Relaxed structures from a DFT study of interstitial H near the interface of monoclinic HfO2(001) on amorphous SiO2

They can include metastable forms and reference structures, such as a clean host or a free molecule. Learned potentials proposed many of the starting structures, and made any amorphous part.

A periodic cell (HHf50O178Si39, net moment 1 μB), relaxed in r2SCAN:
268
Lattice="11.4649 0 0 0.1224 11.5557 0 0 0 26.6217" pbc="T T T"
O 10.491 1.844 0.107
O 0.513 4.095 0.052
O 2.872 8.661 0.088
O 7.914 8.828 0.089
O 3.444 11.342 0.075
O 1.172 6.74 0.192
O 6.16 4.183 0.303
O 2.773 2.317 0.496
O 9.592 5.316 0.478
O 0.569 9.315 0.512
O 7.442 0.251 0.622
O 5.444 7.017 0.742
Hf 5.667 11.409 0.686
Hf 3.534 6.787 0.934
Hf 9.976 9.016 0.969
Hf 0.775 2.238 1.226
Hf 7.76 4.489 1.259
Hf 9.114 0.786 1.408
Hf 4.725 3.204 1.385
Hf 0.112 5.591 1.575
Hf 2.397 10.109 1.55
O 3.598 4.907 1.732
Hf 6.805 7.991 1.676
O 1.182 0.32 1.768
O 8.3 2.681 1.813
O 5.838 9.73 1.878
O 10.607 7.353 1.988
O 5.457 1.446 2.351
O 10.12 10.686 2.399
O 0.894 3.779 2.538
O 7.73 6.167 2.468
O 3.275 8.349 2.558
O 10.804 1.747 2.74
O 8.598 8.671 2.712
O 6.279 4.015 2.826
O 1.651 6.271 2.809
O 3.846 10.967 2.771
O 3.53 2.858 3.22
O 10.294 5.108 3.206
O 8.132 0.556 3.288
O 1.237 9.739 3.267
O 5.874 7.581 3.494
Hf 0.196 0.002 3.658
Hf 7.131 2.291 3.695
Hf 2.598 4.621 3.694
Hf 9.472 6.969 3.71
Hf 4.819 9.348 3.749
Hf 3.958 1.057 4.026
Hf 1.758 7.93 4.126
Hf 8.653 10.297 4.102
Hf 10.84 3.354 4.158
Hf 6.3 5.686 4.179
O 1.922 0.788 4.397
O 6.638 10.032 4.447
O 8.839 3.037 4.509
O 4.302 5.393 4.463
O 11.209 7.547 4.559
O 5.852 1.311 5.032
O 1.293 3.636 5.091
O 8.209 5.925 5.121
O 10.537 10.546 5.051
O 3.631 8.244 5.153
O 11.133 1.466 5.337
O 4.356 10.72 5.346
O 6.585 3.778 5.385
O 2.044 6.075 5.406
O 8.931 8.383 5.364
O 3.579 2.037 5.898
O 1.345 8.967 5.914
O 8.264 11.287 5.933
O 10.48 4.386 5.962
O 5.94 6.572 6.059
Hf 1.576 1.729 6.283
Hf 10.833 8.613 6.342
Hf 6.262 10.945 6.3
Hf 8.458 4.055 6.361
Hf 3.907 6.344 6.38
Hf 9.888 0.408 6.722
Hf 5.305 2.74 6.718
Hf 3.088 9.644 6.747
Hf 0.759 5.061 6.793
Hf 7.684 7.338 6.798
O 2.122 11.44 7.035
O 8.958 2.233 7.131
O 4.335 4.51 7.122
O 6.683 9.105 7.084
O 11.315 6.861 7.249
O 6.198 1.03 7.661
O 1.623 3.339 7.697
O 10.87 10.261 7.658
O 8.557 5.64 7.791
O 3.986 7.944 7.761
O 0.081 1.272 7.949
O 4.763 10.509 7.937
O 6.989 3.612 7.992
O 2.428 5.899 8.029
O 9.333 8.191 8.014
O 8.828 0.079 8.533
O 4.26 2.411 8.538
O 1.979 9.296 8.504
O 11.147 4.71 8.644
O 6.659 7.039 8.692
Hf 7.894 1.862 8.903
Hf 1.067 11.095 8.877
Hf 3.301 4.184 8.976
Hf 5.645 8.798 8.953
Hf 10.226 6.533 9.087
Hf 4.705 0.581 9.289
Hf 0.138 2.875 9.362
Hf 9.376 9.804 9.374
Hf 7.067 5.205 9.462
Hf 2.474 7.538 9.452
O 2.708 0.212 9.661
O 7.373 9.572 9.694
O 5.037 4.91 9.812
O 9.619 2.418 9.872
O 0.48 7.141 9.973
O 11.265 10.109 10.243
O 6.589 0.829 10.266
O 2.029 3.097 10.264
O 8.977 5.4 10.45
O 4.404 7.751 10.395
O 0.456 0.961 10.549
O 7.313 3.285 10.525
O 5.135 10.234 10.533
O 2.638 5.732 10.64
O 9.632 7.97 10.687
O 4.315 1.605 11.082
O 2.124 8.762 11.134
O 8.964 10.938 11.162
O 11.278 3.762 11.271
Hf 2.323 1.122 11.515
O 6.692 6.006 11.468
Hf 9.234 3.622 11.589
Hf 4.606 5.808 11.631
Hf 7.048 10.457 11.597
Hf 6.13 2.203 11.802
Hf 0.133 8.308 11.772
Hf 10.739 11.548 11.847
Hf 3.886 9.384 11.906
Hf 1.667 4.436 11.954
Hf 8.358 6.986 12.247
O 7.454 8.708 12.29
O 3.031 11.062 12.35
O 5.017 3.797 12.667
O 11.009 9.874 12.782
O 7.191 0.678 12.91
O 9.639 1.622 12.858
O 2.527 2.768 12.859
O 7.619 3.083 13.021
O 10.411 7.05 13.035
O 9.434 4.829 13.144
O 4.113 7.71 13.115
O 5.488 10.447 13.135
O 0.699 0.636 13.167
O 3.145 5.466 13.279
O 1.406 7.536 13.266
O 0.596 4.982 13.512
O 4.737 1.487 13.624
Si 3.966 2.952 13.584
Si 8.232 1.728 13.665
Si 2.794 6.977 13.721
Si 10.649 5.624 13.86
O 7.986 6.836 14.227
Si 5.176 11.539 14.279
O 1.724 9.88 14.376
Si 0.874 11.307 14.504
O 3.687 3.347 15.091
O 3.99 10.936 15.171
O 10.883 10.954 15.179
O 8.143 1.796 15.295
O 6.118 0.338 15.436
O 9.087 8.909 15.449
O 10.562 5.508 15.491
O 2.721 7.434 15.457
Si 8.152 7.569 15.623
Si 1.72 8.882 15.639
O 1.592 0.534 15.684
O 0.193 8.536 15.944
Si 10.418 9.622 15.993
Si 6.809 1.547 16.238
O 6.7 7.971 16.207
O 4.428 5.414 16.327
Si 2.94 11.249 16.339
O 5.919 2.944 16.389
Si 4.487 3.76 16.416
O 2.399 9.765 16.833
Si 3.595 6.69 16.86
O 8.755 6.659 16.854
Si 10.122 5.823 17.013
O 4.454 7.934 17.375
O 3.507 0.561 17.507
O 10.178 10.063 17.514
O 3.561 3.257 17.64
Si 6.021 8.371 17.598
O 7.088 0.936 17.717
O 11.247 6.75 17.726
O 2.381 6.294 17.815
O 6.363 9.929 17.82
O 9.995 4.573 18.087
Si 3.129 1.881 18.38
O 1.552 1.827 18.676
Si 1.026 6.472 18.7
Si 7.001 11.162 18.661
O 5.081 5.342 18.922
O 6.462 7.568 18.934
Si 10.053 10.586 19.021
O 10.818 0.369 19.207
O 8.463 10.821 19.303
H 4.647 4.612 19.375
O 0.672 5.128 19.532
Si 10.698 4.349 19.566
O 4.025 1.868 19.712
O 1.24 7.725 19.666
Si 0.389 1.477 19.756
Si 6.052 6.29 19.821
O 5.885 11.396 19.809
O 10.975 2.811 19.934
O 10.699 9.472 20.01
O 7.384 5.492 20.22
O 1.818 10.121 20.447
Si 0.684 8.953 20.531
Si 4.824 0.832 20.666
O 9.796 4.899 20.799
O 1.135 0.995 21.131
O 5.252 6.693 21.187
O 3.651 0.055 21.508
O 5.901 1.69 21.501
Si 8.336 5.072 21.455
Si 2.176 11.262 21.557
O 5.181 4.146 21.889
O 7.739 3.669 22.086
O 0.54 8.501 22.077
Si 6.264 3.014 22.339
Si 4.977 5.677 22.421
O 8.331 6.277 22.563
O 1.702 10.652 23.005
O 3.523 5.804 23.055
Si 0.742 9.37 23.425
O 6.021 5.894 23.631
O 6.075 2.516 23.875
Si 7.411 6.655 23.869
O 10.771 9.842 23.962
O 7.099 8.2 24.199
O 10.105 0.722 24.335
O 11.224 3 24.413
O 1.726 4.658 24.371
Si 3.23 5.191 24.54
O 8.265 10.428 24.496
O 3.538 1.468 24.575
O 1.343 8.439 24.595
O 10.733 5.526 24.737
Si 9.789 10.787 24.811
Si 4.826 2.457 24.892
O 4.183 3.929 24.912
Si 0.334 4.369 25.063
Si 11.084 1.626 25.206
O 8.152 6.038 25.17
Si 7.254 9.42 25.281
O 1.124 1.078 25.645
Si 9.665 6.228 25.727
O 3.456 6.265 25.666
O 5.923 10.207 25.704
Si 2.759 1.114 25.962
O 10.121 7.735 25.982
Si 1.373 8.23 26.194
O 5.23 1.851 26.358
O 9.957 10.776 26.427

A periodic cell (HHf50O178Si39, net moment 1 μB), relaxed in r2SCAN:
268
Lattice="11.4649 0 0 0.1224 11.5557 0 0 0 26.6217" pbc="T T T"
O 0.527 4.085 0.048
O 10.491 1.833 0.101
O 2.869 8.649 0.088
O 7.927 8.835 0.107
O 3.45 11.323 0.081
O 1.159 6.732 0.188
O 6.151 4.175 0.288
O 2.764 2.3 0.494
O 9.643 5.3 0.533
O 0.577 9.316 0.512
O 7.445 0.253 0.618
Hf 5.667 11.413 0.715
O 5.442 7.022 0.758
Hf 3.533 6.793 0.974
Hf 9.987 9.024 0.988
Hf 0.772 2.238 1.232
Hf 7.752 4.494 1.247
Hf 9.112 0.793 1.411
Hf 4.73 3.204 1.393
Hf 0.133 5.59 1.595
Hf 2.404 10.106 1.556
O 3.605 4.899 1.732
Hf 6.816 7.987 1.69
O 1.19 0.322 1.769
O 8.306 2.691 1.8
O 5.859 9.733 1.887
O 10.626 7.359 1.994
O 5.472 1.448 2.351
O 10.128 10.693 2.39
O 0.912 3.778 2.542
O 7.745 6.168 2.462
O 3.293 8.362 2.562
O 10.81 1.752 2.741
O 8.611 8.675 2.722
O 6.289 4.023 2.812
O 1.691 6.285 2.804
O 3.866 10.977 2.763
O 3.55 2.864 3.227
O 10.336 5.128 3.238
O 8.142 0.567 3.287
O 1.25 9.747 3.27
O 5.89 7.59 3.5
Hf 0.21 0.013 3.666
Hf 7.144 2.304 3.698
Hf 2.618 4.626 3.706
Hf 9.493 6.98 3.723
Hf 4.839 9.363 3.757
Hf 3.97 1.062 4.038
Hf 1.774 7.942 4.139
Hf 8.665 10.307 4.112
Hf 10.859 3.36 4.17
Hf 6.321 5.692 4.184
O 1.936 0.795 4.402
O 8.854 3.05 4.497
O 4.321 5.405 4.46
O 6.653 10.044 4.452
O 11.229 7.57 4.556
O 5.868 1.324 5.03
O 10.55 10.565 5.044
O 1.316 3.647 5.097
O 8.226 5.939 5.116
O 3.651 8.262 5.156
O 11.152 1.48 5.34
O 4.371 10.739 5.344
O 6.6 3.79 5.373
O 2.064 6.091 5.405
O 8.952 8.4 5.37
O 3.596 2.045 5.904
O 1.364 8.98 5.919
O 8.281 11.294 5.938
O 10.499 4.378 5.97
O 5.957 6.591 6.051
Hf 1.593 1.744 6.298
Hf 6.276 10.97 6.31
Hf 8.475 4.05 6.363
Hf 3.927 6.364 6.383
Hf 10.85 8.63 6.351
Hf 9.898 0.437 6.731
Hf 5.324 2.757 6.727
Hf 0.773 5.077 6.795
Hf 7.7 7.354 6.8
Hf 3.109 9.662 6.754
O 2.139 11.452 7.04
O 8.95 2.232 7.121
O 4.352 4.533 7.117
O 6.713 9.133 7.091
O 11.316 6.867 7.225
O 10.882 10.281 7.649
O 6.208 1.05 7.659
O 1.653 3.359 7.708
O 8.583 5.652 7.771
O 4.005 7.96 7.763
O 4.779 10.522 7.934
O 0.106 1.296 7.952
O 7.004 3.632 7.975
O 2.445 5.928 8.035
O 9.351 8.199 8.033
O 8.847 0.101 8.55
O 4.278 2.442 8.542
O 2.005 9.303 8.508
O 11.183 4.737 8.631
O 6.667 7.057 8.667
Hf 5.667 8.814 8.948
Hf 1.085 11.119 8.886
Hf 7.897 1.88 8.956
Hf 3.323 4.218 8.977
Hf 10.228 6.519 9.083
Hf 4.713 0.608 9.296
Hf 0.174 2.911 9.38
Hf 7.114 5.216 9.43
Hf 9.388 9.835 9.367
Hf 2.493 7.557 9.458
O 2.709 0.24 9.673
O 7.401 9.533 9.724
O 9.646 2.543 9.781
O 5.069 4.951 9.821
O 0.527 7.118 9.923
O 6.588 0.787 10.246
O 11.274 10.122 10.216
O 2.054 3.166 10.308
O 8.964 5.434 10.43
O 4.421 7.739 10.393
O 7.234 3.405 10.505
O 5.144 10.22 10.523
O 0.457 0.996 10.553
O 2.801 5.606 10.645
O 9.697 7.938 10.733
O 4.342 1.594 11.086
O 2.111 8.84 11.116
O 8.986 10.936 11.155
O 11.266 3.833 11.271
Hf 2.34 1.198 11.523
O 6.698 6.127 11.508
Hf 9.161 3.533 11.571
Hf 4.709 5.905 11.617
Hf 7.076 10.432 11.617
Hf 0.121 8.252 11.716
Hf 6.219 2.171 11.792
Hf 10.764 11.53 11.847
Hf 3.86 9.456 11.901
Hf 1.549 4.561 12.032
Hf 8.432 6.978 12.32
O 7.548 8.723 12.367
O 3.04 11.136 12.373
O 5.036 3.854 12.47
O 1.454 6.894 12.604
O 11.034 9.835 12.74
O 7.244 0.597 12.942
O 9.68 1.627 12.854
O 2.561 2.868 12.855
O 4.01 7.716 13.024
O 7.592 3.046 13.141
O 9.336 4.902 13.072
O 5.471 10.467 13.107
O 0.717 0.651 13.164
O 10.477 7.046 13.17
O 3.288 5.386 13.279
Si 4.037 3.077 13.503
O 4.813 1.578 13.627
Si 2.722 6.876 13.594
Si 8.272 1.667 13.666
O 0.483 4.764 13.672
Si 10.571 5.542 13.906
Si 5.059 0.028 14.237
O 8.062 6.88 14.34
O 1.619 9.809 14.288
Si 0.842 11.276 14.467
O 3.926 3.52 15.028
O 2.325 7.38 15.103
O 3.947 11.024 15.094
O 10.803 11.018 15.079
O 8.238 1.63 15.305
O 6.139 0.211 15.428
O 10.388 5.356 15.527
Si 1.618 8.777 15.543
O 8.958 9.094 15.513
O 1.528 0.391 15.736
Si 8.236 7.639 15.715
O 11.532 8.627 15.967
Si 10.346 9.753 15.985
Si 6.921 1.35 16.235
Si 2.913 11.099 16.305
Si 4.63 3.532 16.446
O 6.767 7.834 16.392
O 6.025 2.712 16.456
O 2.462 9.572 16.703
O 4.822 5.12 16.802
Si 10.247 5.843 17.045
O 9.033 6.906 16.971
O 3.548 2.978 17.509
O 0.172 6.533 17.548
O 10.174 10.277 17.495
O 3.423 0.305 17.583
O 7.225 0.774 17.723
O 4.595 7.678 17.704
Si 6.112 8.322 17.748
Si 4.161 6.146 17.827
O 6.327 9.894 17.886
O 9.997 4.704 18.23
O 2.637 5.937 18.175
Si 3.078 1.685 18.354
O 1.505 1.73 18.684
Si 7.042 11.086 18.729
Si 1.182 6.36 18.776
Si 10.058 10.564 19.058
O 6.659 7.673 19.161
O 4.997 5.63 19.286
O 10.748 0.357 19.407
O 8.464 10.671 19.407
O 1.355 7.713 19.615
O 3.983 1.773 19.683
Si 10.702 4.373 19.68
H 4.73 4.795 19.716
O 0.654 5.17 19.729
Si 0.377 1.461 19.823
O 10.759 9.368 19.908
O 5.934 11.386 19.869
O 10.996 2.823 19.968
Si 6.234 6.502 20.135
O 7.401 5.456 20.35
O 1.83 10.131 20.438
Si 0.743 8.919 20.489
Si 4.813 0.803 20.674
O 9.808 4.86 20.947
O 1.174 1.006 21.18
O 3.671 0.017 21.542
O 5.837 1.752 21.477
O 5.44 6.857 21.486
Si 8.361 5.016 21.603
Si 2.188 11.247 21.579
O 5.231 4.245 21.886
O 0.573 8.473 22.039
O 7.742 3.61 22.164
Si 6.232 3.024 22.363
Si 5.026 5.713 22.59
O 8.297 6.218 22.702
O 1.71 10.613 23.009
O 3.534 5.838 23.099
Si 0.74 9.333 23.407
O 6.023 5.799 23.841
O 6.015 2.518 23.878
O 10.759 9.812 23.915
Si 7.395 6.615 24.024
O 10.112 0.696 24.322
O 1.679 4.708 24.343
O 7.071 8.166 24.263
O 11.242 2.972 24.411
O 8.267 10.393 24.483
O 3.514 1.438 24.579
Si 3.185 5.196 24.575
O 1.329 8.412 24.591
O 10.678 5.484 24.748
Si 9.794 10.756 24.794
Si 4.778 2.445 24.909
O 4.115 3.908 24.904
Si 0.314 4.353 25.067
Si 11.086 1.596 25.205
O 8.138 6.023 25.326
Si 7.253 9.423 25.311
O 1.117 1.033 25.643
O 3.445 6.252 25.701
O 5.925 10.214 25.718
Si 9.688 6.217 25.792
Si 2.744 1.086 25.974
O 10.133 7.731 25.989
Si 1.37 8.222 26.197
O 5.212 1.848 26.361
O 9.967 10.755 26.405

A periodic cell (HHf50O178Si39, charge -1), relaxed in r2SCAN:
268
Lattice="11.4649 0 0 0.1224 11.5557 0 0 0 26.6217" pbc="T T T"
O 10.492 1.852 0.119
O 0.528 4.095 0.062
O 2.878 8.655 0.103
O 7.931 8.843 0.115
O 3.446 11.335 0.088
O 1.163 6.749 0.206
O 6.167 4.174 0.309
O 2.781 2.308 0.519
O 9.631 5.316 0.516
O 0.584 9.325 0.518
O 7.448 0.261 0.637
Hf 5.674 11.415 0.698
O 5.448 7.018 0.776
Hf 3.536 6.788 0.975
Hf 9.993 9.024 0.983
Hf 0.782 2.242 1.232
Hf 7.771 4.495 1.255
Hf 9.126 0.789 1.413
Hf 4.736 3.201 1.387
Hf 0.133 5.594 1.587
Hf 2.41 10.11 1.558
Hf 6.824 7.992 1.685
O 1.194 0.322 1.78
O 8.316 2.691 1.816
O 3.618 4.9 1.756
O 5.859 9.733 1.893
O 10.631 7.361 2.004
O 5.479 1.455 2.362
O 10.138 10.693 2.411
O 7.755 6.171 2.471
O 0.92 3.782 2.551
O 3.298 8.365 2.576
O 8.618 8.675 2.727
O 10.821 1.753 2.75
O 6.303 4.025 2.83
O 1.693 6.282 2.813
O 3.871 10.978 2.772
O 3.555 2.86 3.237
O 10.332 5.12 3.232
O 8.151 0.564 3.297
O 1.259 9.744 3.281
O 5.9 7.587 3.509
Hf 0.221 0.01 3.667
Hf 7.153 2.301 3.699
Hf 2.628 4.622 3.706
Hf 9.499 6.978 3.72
Hf 4.846 9.357 3.756
Hf 3.984 1.06 4.037
Hf 1.785 7.937 4.14
Hf 8.68 10.305 4.109
Hf 10.871 3.359 4.167
Hf 6.329 5.691 4.185
O 1.949 0.792 4.41
O 8.867 3.045 4.507
O 4.332 5.393 4.477
O 6.666 10.038 4.456
O 11.239 7.559 4.562
O 5.878 1.316 5.036
O 1.326 3.636 5.109
O 8.236 5.929 5.123
O 10.564 10.553 5.053
O 3.663 8.248 5.164
O 11.163 1.471 5.345
O 4.383 10.728 5.348
O 6.614 3.78 5.393
O 2.075 6.078 5.418
O 8.962 8.387 5.375
O 3.609 2.042 5.912
O 1.377 8.966 5.929
O 8.295 11.289 5.94
O 10.513 4.378 5.971
O 5.97 6.579 6.064
Hf 1.605 1.733 6.3
Hf 6.292 10.953 6.307
Hf 8.492 4.049 6.363
Hf 3.94 6.348 6.391
Hf 10.864 8.613 6.353
Hf 9.922 0.411 6.726
Hf 5.334 2.743 6.729
Hf 0.793 5.055 6.806
Hf 7.718 7.337 6.802
Hf 3.125 9.646 6.756
O 2.155 11.439 7.039
O 8.978 2.227 7.127
O 4.381 4.526 7.145
O 6.723 9.108 7.091
O 11.334 6.848 7.234
O 10.9 10.265 7.648
O 6.228 1.039 7.656
O 1.675 3.34 7.725
O 8.597 5.64 7.778
O 4.024 7.943 7.77
O 4.798 10.509 7.931
O 0.119 1.282 7.957
O 7.031 3.618 8.004
O 9.368 8.182 8.028
O 2.464 5.905 8.051
O 8.853 0.08 8.53
O 4.3 2.424 8.548
O 2.036 9.293 8.518
O 11.183 4.7 8.636
O 6.69 7.023 8.692
Hf 7.928 1.868 8.92
Hf 1.119 11.112 8.892
Hf 3.343 4.199 8.998
Hf 5.683 8.794 8.952
Hf 10.25 6.506 9.082
Hf 4.723 0.588 9.296
Hf 0.19 2.885 9.399
Hf 9.407 9.819 9.364
Hf 7.119 5.194 9.461
Hf 2.52 7.543 9.475
O 2.73 0.25 9.671
O 7.412 9.537 9.704
O 9.66 2.443 9.854
O 5.113 4.87 9.873
O 0.552 7.091 9.92
O 6.612 0.831 10.25
O 11.295 10.117 10.201
O 2.061 3.158 10.329
O 8.991 5.374 10.412
O 4.456 7.72 10.397
O 7.356 3.281 10.549
O 5.155 10.217 10.508
O 0.495 0.985 10.556
O 2.852 5.583 10.658
O 9.713 7.913 10.716
O 4.344 1.592 11.077
O 2.135 8.813 11.119
O 9.001 10.924 11.135
O 11.287 3.838 11.279
O 6.733 6.087 11.519
Hf 2.352 1.205 11.57
Hf 9.243 3.6 11.608
Hf 7.077 10.448 11.596
Hf 4.726 5.869 11.671
Hf 0.142 8.224 11.721
Hf 6.144 2.179 11.827
Hf 10.792 11.506 11.83
Hf 3.891 9.439 11.912
Hf 1.606 4.546 12.088
O 7.536 8.736 12.339
O 3.036 11.109 12.342
Hf 8.425 7.006 12.375
O 5.034 3.825 12.517
O 1.48 6.86 12.596
O 9.683 1.634 12.741
O 11.025 9.805 12.711
O 7.253 0.635 12.841
O 2.609 2.864 12.904
O 4.035 7.682 13.011
O 7.66 3.03 13.057
O 9.368 4.924 13.097
O 5.465 10.467 13.078
O 0.719 0.636 13.153
O 10.492 7.057 13.166
O 3.301 5.375 13.285
O 4.822 1.537 13.615
Si 8.308 1.649 13.623
Si 2.74 6.866 13.614
Si 4.069 3.079 13.67
O 0.484 4.758 13.674
Si 10.601 5.576 13.945
O 8.041 6.921 14.334
O 1.625 9.805 14.261
Si 5.203 11.551 14.267
Si 0.859 11.272 14.477
O 4.035 3.551 15.135
O 2.312 7.389 15.083
O 3.977 11.017 15.14
O 10.811 11.008 15.057
O 8.335 1.536 15.228
O 6.276 0.085 15.328
O 10.413 5.426 15.543
Si 1.608 8.78 15.535
O 8.956 9.095 15.511
O 1.553 0.396 15.714
Si 8.166 7.674 15.741
O 11.515 8.615 15.913
Si 10.343 9.752 15.987
Si 6.955 1.317 16.139
O 6.063 2.627 16.074
Si 2.916 11.1 16.344
O 6.706 7.927 16.353
Si 4.763 3.584 16.714
O 4.63 5.282 16.662
O 2.415 9.58 16.695
O 8.92 6.872 16.959
Si 10.179 5.872 17.078
O 3.344 2.881 17.316
O 10.206 10.276 17.496
O 7.229 0.779 17.647
O 11.473 6.655 17.643
O 4.489 7.799 17.601
O 3.363 0.254 17.657
Si 6.004 8.365 17.729
Si 4.103 6.222 17.834
O 6.24 9.949 17.837
H 5.47 3.579 18.037
O 2.512 6.094 18.046
O 9.961 4.664 18.178
Si 2.99 1.71 18.315
O 1.409 1.672 18.672
Si 6.982 11.118 18.668
Si 1.127 6.397 18.773
O 6.589 7.729 19.123
Si 9.996 10.566 19.059
O 4.818 5.786 19.232
O 8.398 10.665 19.348
O 10.656 0.363 19.446
Si 10.656 4.374 19.646
O 3.871 1.813 19.665
O 0.61 5.159 19.683
O 1.275 7.707 19.691
Si 0.308 1.461 19.828
O 5.896 11.478 19.81
O 10.677 9.375 19.934
O 10.937 2.829 19.981
Si 6.042 6.481 19.995
O 7.281 5.486 20.27
Si 0.662 8.929 20.511
O 1.746 10.143 20.451
Si 4.741 0.859 20.617
O 9.723 4.899 20.867
O 1.099 1.016 21.2
O 3.621 0.029 21.5
O 5.746 1.76 21.496
Si 8.252 5.052 21.483
O 5.426 6.873 21.465
Si 2.144 11.269 21.56
O 5.161 4.241 21.985
O 7.689 3.632 22.096
O 0.499 8.506 22.075
Si 6.189 3.041 22.339
Si 5.001 5.753 22.549
O 8.252 6.224 22.635
O 1.696 10.638 23.018
O 3.519 5.881 23.128
Si 0.736 9.362 23.419
O 5.978 5.87 23.84
O 6.046 2.509 23.88
Si 7.381 6.628 23.956
O 10.772 9.831 23.993
O 7.111 8.191 24.248
O 10.111 0.721 24.349
O 11.224 3.002 24.427
O 1.717 4.672 24.376
O 8.267 10.435 24.519
O 3.525 1.456 24.588
Si 3.22 5.197 24.573
O 1.342 8.431 24.6
O 10.725 5.525 24.758
Si 9.794 10.786 24.825
Si 4.81 2.452 24.895
O 4.147 3.915 24.952
Si 0.333 4.372 25.072
Si 11.085 1.628 25.216
O 8.152 6.04 25.263
Si 7.263 9.423 25.302
O 1.122 1.084 25.674
O 3.438 6.237 25.732
O 5.93 10.206 25.73
Si 9.68 6.232 25.764
Si 2.759 1.109 25.977
O 10.133 7.741 26.005
Si 1.38 8.233 26.196
O 5.223 1.843 26.365
O 9.963 10.785 26.444
